Relaxed surfaces of Pr2Ni2Br (P63/mmc)

Miller indices refer to the conventional cell with roughly a = 4.0 Å, c = 16.0 Å. A slab's termination, or an adsorbate's site, needn't be the most stable one. Unless it was free, the lattice is the bulk crystal's, which may come from another functional.

A (0001) slab (2 Br, 4 Ni and 4 Pr atoms, net moment 0.4 μB), relaxed in r2SCAN+rVV10 with the first 4 atoms held:
10
Lattice="3.9989 0 0 -1.9994 3.4631 0 0 0 30.0603" pbc="T T F"
Ni 1.999 1.154 11.988
Ni 0 2.309 11.995
Pr 0 0 13.858
Br 1.999 1.154 16.203
Br 0 2.309 7.998
Pr 0 0 9.993
Pr 0 0 18.534
Ni 1.999 1.154 20.429
Ni 0 2.309 20.415
Pr 0 0 22.214

A (10-16) slab (10 Br, 20 Ni and 20 Pr atoms, net moment 1.5 μB), relaxed in r2SCAN+rVV10:
50
Lattice="3.9989 0 0 0 26.7491 0 0 0 25.7375" pbc="T T F"
Br 0 6.819 7.763
Pr 1.999 23.198 8.009
Pr 0 9.858 8.218
Ni 1.999 26.085 8.436
Ni 0 12.768 8.511
Pr 0 1.053 8.846
Ni 0 24.956 8.825
Pr 1.999 14.506 8.971
Ni 1.999 11.712 9.084
Br 1.999 17.75 9.276
Br 1.999 3.52 9.826
Pr 1.999 6.982 10.194
Pr 0 20.176 10.181
Ni 0 23.065 10.199
Ni 1.999 9.822 10.458
Ni 1.999 22.118 10.917
Pr 1.999 25.028 11.071
Ni 0 8.906 11.21
Pr 0 11.783 11.275
Br 0 15.106 11.491
Br 0 0.761 11.962
Pr 0 4.171 12.293
Ni 0 7.019 12.526
Pr 1.999 17.59 12.478
Ni 1.999 20.416 12.477
Ni 1.999 6.127 13.212
Ni 0 19.479 13.261
Pr 0 22.305 13.26
Pr 1.999 8.975 13.444
Br 1.999 12.385 13.776
Br 1.999 24.789 14.246
Pr 1.999 1.363 14.463
Ni 1.999 4.24 14.527
Pr 0 14.867 14.666
Ni 0 17.777 14.82
Ni 0 3.324 15.279
Pr 0 6.164 15.543
Ni 1.999 16.83 15.538
Pr 1.999 19.719 15.557
Br 0 9.626 15.912
Br 0 22.145 16.462
Ni 0 1.434 16.653
Pr 0 25.389 16.767
Pr 1.999 12.093 16.892
Ni 1.999 14.939 16.913
Ni 1.999 0.378 17.227
Ni 0 13.81 17.301
Pr 1.999 3.288 17.519
Pr 0 16.697 17.729
Br 1.999 6.327 17.975

A (0001) slab (4 Br, 8 Ni and 8 Pr atoms, net moment 1.5 μB), relaxed in r2SCAN+rVV10:
20
Lattice="3.9989 0 0 0 6.9262 0 0 0 32.4052" pbc="T T F"
Br 1.999 5.868 7.995
Pr 0 0.091 10.107
Pr 1.999 3.685 10.18
Ni 1.999 1.161 11.963
Ni 0 2.308 11.953
Ni 0 4.612 12
Ni 1.999 5.795 12.07
Pr 1.999 3.296 13.854
Pr 0 6.784 13.868
Br 1.999 1.032 16.21
Br 0 4.495 16.195
Pr 1.999 3.321 18.537
Pr 0 6.759 18.551
Ni 0 2.332 20.335
Ni 1.999 1.149 20.405
Ni 0 4.624 20.442
Ni 1.999 5.771 20.452
Pr 0 0.222 22.225
Pr 1.999 3.554 22.298
Br 0 2.405 24.41

A (10-18) slab (12 Br, 24 Ni and 24 Pr atoms, net moment 3 μB), relaxed in r2SCAN+rVV10:
60
Lattice="3.9989 0 0 0 32.4241 0 0 0 25.9462" pbc="T T F"
Pr 0 24.407 7.693
Pr 0 8.3 7.948
Br 0 19.06 8.221
Ni 0 27.202 8.505
Ni 0 11.074 8.657
Ni 1.999 26.03 8.721
Br 1.999 2.077 8.812
Ni 1.999 9.977 9.061
Pr 1.999 28.853 9.105
Pr 1.999 12.769 9.271
Pr 1.999 21.109 9.412
Pr 1.999 5.068 9.577
Ni 1.999 23.977 9.842
Ni 1.999 7.905 10.125
Br 1.999 15.878 10.083
Ni 0 22.947 10.45
Br 0 31.11 10.459
Ni 0 6.859 10.674
Pr 0 25.807 10.97
Pr 0 2.018 11.231
Pr 0 9.731 11.231
Pr 0 18.179 11.238
Ni 0 21.024 11.741
Ni 0 4.845 11.821
Br 0 12.967 11.869
Br 1.999 28.128 12.164
Ni 1.999 19.999 12.335
Ni 1.999 3.86 12.455
Pr 1.999 22.808 12.775
Pr 1.999 6.678 12.955
Pr 1.999 31.413 12.991
Pr 1.999 15.282 13.171
Ni 1.999 1.807 13.491
Ni 1.999 18.092 13.611
Br 1.999 9.963 13.782
Ni 0 0.822 14.126
Br 0 25.124 14.077
Ni 0 17.067 14.205
Pr 0 3.649 14.716
Pr 0 19.912 14.708
Pr 0 28.36 14.715
Pr 0 12.284 14.976
Ni 0 31.232 15.272
Br 0 6.981 15.487
Ni 0 15.144 15.496
Ni 1.999 30.186 15.821
Br 1.999 22.213 15.864
Ni 1.999 14.114 16.104
Pr 1.999 0.599 16.369
Pr 1.999 16.982 16.534
Pr 1.999 25.322 16.675
Pr 1.999 9.238 16.841
Ni 1.999 28.114 16.886
Br 1.999 3.589 17.134
Ni 1.999 12.061 17.225
Ni 0 27.017 17.29
Ni 0 10.889 17.441
Br 0 19.031 17.725
Pr 0 29.791 17.999
Pr 0 13.684 18.253

A (10-14) slab (8 Br, 16 Ni and 16 Pr atoms, net moment 0.5 μB), relaxed in r2SCAN+rVV10:
40
Lattice="3.9989 0 0 0 21.8094 0 0 0 24.4808" pbc="T T F"
Br 0 4.81 7.76
Ni 1.999 10.39 8.014
Pr 0 1.452 8.096
Pr 0 12.216 8.135
Ni 1.999 21.458 8.053
Pr 1.999 7.377 8.279
Pr 1.999 18.567 8.318
Br 1.999 14.895 8.53
Ni 0 9.443 8.677
Ni 0 20.538 8.787
Ni 0 7.99 10.45
Br 1.999 2.539 10.463
Ni 0 18.927 10.48
Pr 1.999 10.051 10.83
Pr 0 5.167 10.922
Pr 0 16.114 10.857
Pr 1.999 21.032 10.929
Br 0 12.683 11.218
Ni 1.999 7.19 11.316
Ni 1.999 18.173 11.387
Ni 1.999 16.648 13.094
Ni 1.999 5.821 13.164
Br 0 0.327 13.263
Pr 0 7.844 13.559
Pr 1.999 13.788 13.551
Pr 0 18.707 13.624
Pr 1.999 2.96 13.651
Ni 0 5.021 14.031
Br 1.999 10.472 14.018
Ni 0 15.894 14.001
Ni 0 14.282 15.694
Ni 0 3.568 15.803
Br 1.999 19.926 15.951
Pr 1.999 5.634 16.202
Pr 1.999 16.253 16.163
Pr 0 0.795 16.346
Pr 0 11.559 16.384
Ni 1.999 13.362 16.428
Ni 1.999 2.621 16.467
Br 0 8.201 16.721

A (10-15) slab (10 Br, 20 Ni and 20 Pr atoms, net moment 3.4 μB), relaxed in r2SCAN+rVV10 with the first 19 atoms held:
50
Lattice="3.9989 0 0 1.9994 24.1576 0 0 0 27.2317" pbc="T T F"
Br 3.999 7.155 11.601
Pr 3.999 10.445 11.672
Pr 1.999 15.53 11.932
Br 1.999 18.82 12.003
Ni 1.999 12.576 12.207
Ni 1.999 0.084 12.61
Pr 3.999 21.282 12.879
Pr 3.999 2.21 13.14
Ni 1.999 23.409 13.409
Ni 1.999 10.916 13.812
Br 1.999 4.673 14.016
Pr 1.999 7.963 14.087
Pr 3.999 13.048 14.347
Br 3.999 16.338 14.418
Ni 3.999 10.094 14.622
Ni 1.999 21.759 15.025
Pr 1.999 18.8 15.294
Pr 3.999 23.885 15.555
Ni 3.999 20.926 15.824
Pr 1.999 2.375 8.067
Ni 1.999 5.37 8.093
Pr 3.999 7.151 8.43
Ni 3.999 4.313 8.679
Br 1.999 9.714 9.12
Ni 1.999 16.168 9.181
Pr 1.999 13.088 9.315
Pr 3.999 17.997 9.512
Br 3.999 21.265 9.655
Ni 3.999 15.185 9.828
Ni 3.999 2.545 10.21
Pr 1.999 23.728 10.434
Pr 1.999 4.688 10.802
Ni 1.999 1.692 10.967
Ni 3.999 13.411 11.373
Ni 3.999 8.404 16.169
Br 3.999 2.169 16.409
Pr 3.999 5.407 16.468
Pr 1.999 10.563 16.829
Br 1.999 13.921 16.816
Ni 1.999 7.546 17.001
Ni 3.999 19.232 17.386
Pr 3.999 16.424 17.634
Ni 1.999 18.281 18.024
Pr 1.999 21.364 17.955
Ni 1.999 5.761 18.545
Br 3.999 23.807 18.79
Pr 1.999 2.96 18.916
Pr 3.999 7.872 19.081
Ni 3.999 4.775 19.232
Br 3.999 10.94 19.239

A (10-17) slab (12 Br, 24 Ni and 24 Pr atoms, net moment 3.9 μB), relaxed in r2SCAN+rVV10 with the first 24 atoms held:
60
Lattice="3.9989 0 0 1.9994 29.5199 0 0 0 27.5182" pbc="T T F"
Ni 1.999 16.25 11.621
Pr 1.999 27.573 11.732
Pr 1.999 19.209 11.833
Ni 3.999 1.016 11.951
Br 1.999 8.157 12.112
Br 1.999 22.443 12.442
Ni 1.999 0.064 12.603
Pr 1.999 11.391 12.72
Pr 1.999 3.027 12.822
Ni 1.999 14.35 12.933
Ni 3.999 13.406 13.597
Pr 3.999 24.729 13.709
Pr 3.999 16.365 13.81
Ni 3.999 27.692 13.927
Br 3.999 5.313 14.088
Br 3.999 19.599 14.418
Ni 1.999 26.74 14.58
Pr 3.999 8.547 14.697
Pr 3.999 0.183 14.798
Ni 3.999 11.506 14.909
Ni 1.999 10.563 15.574
Pr 1.999 21.885 15.685
Pr 1.999 13.521 15.786
Ni 1.999 24.849 15.903
Pr 3.999 4.081 7.829
Br 1.999 14.255 8.197
Ni 3.999 6.991 8.383
Br 1.999 28.306 8.647
Ni 1.999 5.855 8.747
Pr 1.999 17.267 8.818
Pr 1.999 8.698 8.962
Ni 1.999 20.332 9.223
Pr 1.999 0.89 9.702
Ni 3.999 19.239 9.714
Pr 3.999 22.073 9.862
Ni 1.999 3.863 9.979
Br 3.999 10.987 10.165
Ni 3.999 2.892 10.603
Pr 3.999 14.268 10.643
Br 3.999 25.229 10.594
Pr 3.999 5.857 10.933
Ni 3.999 17.227 10.945
Br 1.999 2.481 16.03
Br 1.999 16.811 16.342
Pr 1.999 5.678 16.599
Ni 3.999 23.898 16.577
Pr 3.999 26.862 16.814
Ni 1.999 8.666 16.914
Ni 3.999 7.66 17.537
Pr 3.999 19.06 17.598
Pr 3.999 10.638 17.778
Ni 3.999 21.916 17.844
Br 1.999 29.167 17.975
Br 3.999 13.679 18.231
Ni 1.999 20.778 18.22
Pr 3.999 2.829 18.625
Pr 1.999 23.76 18.711
Ni 3.999 5.655 18.752
Ni 1.999 4.564 19.21
Pr 1.999 7.51 19.67
